Relaxed crystal structures

InSb (Cmcm), relaxed in r2SCAN+rVV10:
{"group": "Cmcm", "cell": {"a": 6.008, "b": 6.187, "c": 18.025}, "sites": [["In", "4c", 0, 0.0578, 0.25], ["In", "8f", 0, 0.4284, 0.0891], ["Sb", "4c", 0, 0.5555, 0.25], ["Sb", "8f", 0, 0.0714, 0.5759]]}

InSb (Pa-3), relaxed in r2SCAN+rVV10:
{"group": "Pa-3", "cell": {"a": 7.955}, "sites": [["In", "8c", 0.3406, 0.3406, 0.3406], ["Sb", "8c", 0.1364, 0.1364, 0.1364]]}

InSb (Pa-3), relaxed in PBEsol:
{"group": "Pa-3", "cell": {"a": 7.932}, "sites": [["In", "8c", 0.3355, 0.3355, 0.3355], ["Sb", "8c", 0.1298, 0.1298, 0.1298]]}

InSb (P-3m1), relaxed in r2SCAN+rVV10:
{"group": "P-3m1", "cell": {"a": 4.628, "c": 22.637}, "sites": [["In", "2c", 0, 0, 0.062], ["Sb", "2d", "1/3", "2/3", 0.1057], ["In", "2d", "1/3", "2/3", 0.229], ["Sb", "2d", "1/3", "2/3", 0.728], ["In", "2d", "1/3", "2/3", 0.6047], ["Sb", "2c", 0, 0, 0.4377]]}

InSb (R-3m), relaxed in r2SCAN+rVV10:
{"group": "R-3m", "cell": {"a": 4.625, "c": 45.378}, "sites": [["In", "6c", 0, 0, 0.0309], ["Sb", "6c", 0, 0, 0.7196], ["In", "6c", 0, 0, 0.7811], ["Sb", "6c", 0, 0, 0.4689]]}
